Relaxed crystal structures

CuSe2Cl (P21/c), relaxed in r2SCAN+D4:
{"group": "P2_1/c", "cell": {"a": 7.684, "b": 4.829, "c": 11.38, "beta": 116.73}, "sites": [["Cu", "4e", 0.1769, 0.1674, 0.2476], ["Se", "4e", 0.2958, 0.0004, 0.6505], ["Se", "4e", 0.4227, 0.6686, 0.8448], ["Cl", "4e", 0.0938, 0.082, 0.8859]]}

CuSbSe2 (Pnma), relaxed in r2SCAN+D4:
{"group": "Pnma", "cell": {"a": 6.473, "b": 4.088, "c": 14.231}, "sites": [["Sb", "4c", 0.2573, 0.25, 0.0485], ["Cu", "4c", 1.024, 0.75, 0.1767], ["Se", "4c", 0.8725, 0.25, 0.106], ["Se", "4c", 0.3956, 0.75, 0.1637]]}

Cu2WSe4 (I-42m), relaxed in r2SCAN+D4:
{"group": "I-42m", "cell": {"a": 5.527, "c": 10.879}, "sites": [["W", "2a", 0, 0, 0], ["Cu", "4c", 0, 0.5, 0], ["Se", "8i", 0.2429, 0.2429, 0.1293]]}

LiCuWSe4 (I222), relaxed in r2SCAN+D4:
{"group": "I222", "cell": {"a": 5.54, "b": 6.138, "c": 10.592}, "sites": [["W", "2a", 0, 0, 0], ["Cu", "2b", 0.5, 0, 0], ["Li", "2d", 0, 0.5, 0], ["Se", "8k", 0.2403, 0.2206, 0.1299]]}

AgCuWSe4 (I222), relaxed in r2SCAN+D4:
{"group": "I222", "cell": {"a": 5.575, "b": 5.96, "c": 10.698}, "sites": [["W", "2a", 0, 0, 0], ["Cu", "2b", 0.5, 0, 0], ["Ag", "2d", 0, 0.5, 0], ["Se", "8k", 0.2459, 0.2151, 0.135]]}

Cu2WSe4 (Pma2), relaxed in r2SCAN+D4:
{"group": "Pma2", "cell": {"a": 7.819, "b": 7.854, "c": 5.533}, "sites": [["W", "2c", 0.25, 0.2512, 0], ["Cu", "2a", 0, 0, 0.0137], ["Cu", "2c", 0.25, 0.2474, 0.4995], ["Se", "4d", 0.4985, 0.2581, 0.2447], ["Se", "2c", 0.25, 0.9964, 0.7548], ["Se", "2c", 0.25, 0.4906, 0.76]]}

Cu3Ga3Se4Br4 (I222), relaxed in r2SCAN+D4:
{"group": "I222", "cell": {"a": 5.578, "b": 5.506, "c": 22.215}, "sites": [["Cu", "2a", 0, 0, 0], ["Ga", "2c", 0, 0, 0.5], ["Cu", "4j", 0, 0.5, 0.1263], ["Ga", "4j", 0, 0.5, 0.6219], ["Se", "8k", 0.2402, 0.2543, 0.0628], ["Br", "8k", 0.2568, 0.7667, 0.1883]]}

CuGeSe2Br (Pmn21), relaxed in r2SCAN+D4:
{"group": "Pmn2_1", "cell": {"a": 3.82, "b": 11.609, "c": 5.596}, "sites": [["Cu", "2a", 0, 0.0921, 0], ["Ge", "2a", 0, 0.7591, 0.9952], ["Se", "2a", 0, 0.9242, 0.7531], ["Se", "2a", 0, 0.2623, 0.7645], ["Br", "2a", 0, 0.5956, 0.7564]]}

CuSiSe2Br (Pmn21), relaxed in r2SCAN+D4:
{"group": "Pmn2_1", "cell": {"a": 3.706, "b": 11.481, "c": 5.613}, "sites": [["Cu", "2a", 0, 0.0941, 0], ["Si", "2a", 0, 0.7586, 0.9895], ["Se", "2a", 0, 0.9196, 0.7662], ["Se", "2a", 0, 0.261, 0.7485], ["Br", "2a", 0, 0.5989, 0.7665]]}

CuGeSe2Br (P21/m), relaxed in r2SCAN+D4:
{"group": "P2_1/m", "cell": {"a": 11.877, "b": 3.808, "c": 5.605, "beta": 89.28}, "sites": [["Cu", "2e", 0.8709, 0.25, -0.0024], ["Ge", "2e", 0.7559, 0.75, 0.4537], ["Se", "2e", 0.9217, 0.75, 0.2246], ["Se", "2e", 0.7277, 0.25, 0.7206], ["Br", "2e", 0.5948, 0.75, 0.2202]]}

CuSiSe2Cl (Pmn21), relaxed in r2SCAN+D4:
{"group": "Pmn2_1", "cell": {"a": 3.681, "b": 11.229, "c": 5.588}, "sites": [["Cu", "2a", 0, 0.0976, 0], ["Si", "2a", 0, 0.7529, 0.9909], ["Se", "2a", 0, 0.918, 0.7694], ["Se", "2a", 0, 0.2692, 0.751], ["Cl", "2a", 0, 0.6037, 0.7785]]}

CuSiSe2I (Pmn21), relaxed in r2SCAN+D4:
{"group": "Pmn2_1", "cell": {"a": 3.782, "b": 12.011, "c": 5.626}, "sites": [["Cu", "2a", 0, 0.0884, 0], ["Si", "2a", 0, 0.77, 0.9851], ["Se", "2a", 0, 0.9235, 0.7584], ["Se", "2a", 0, 0.2462, 0.7416], ["I", "2a", 0, 0.5995, 0.7465]]}

Cu2Ga3Se4Br3 (Pm), relaxed in r2SCAN+D4:
{"group": "Pm", "cell": {"a": 6.813, "b": 3.859, "c": 13.244, "beta": 107.42}, "sites": [["Cu", "1a", 0, 0, 0], ["Cu", "1a", 0.2303, 0, 0.7535], ["Ga", "1b", 0.5651, 0.5, 0.0103], ["Ga", "1b", 0.7183, 0.5, 0.7538], ["Ga", "1a", 0.4066, 0, 0.4986], ["Se", "1a", 0.7576, 0, 0.0933], ["Se", "1a", 0.9362, 0, 0.8145], ["Se", "1b", 0.4272, 0.5, 0.8189], ["Se", "1b", 0.6303, 0.5, 0.5616], ["Br", "1b", 0.2494, 0.5, 0.0651], ["Br", "1a", 0.1138, 0, 0.559], ["Br", "1a", 0.3091, 0, 0.3182]]}
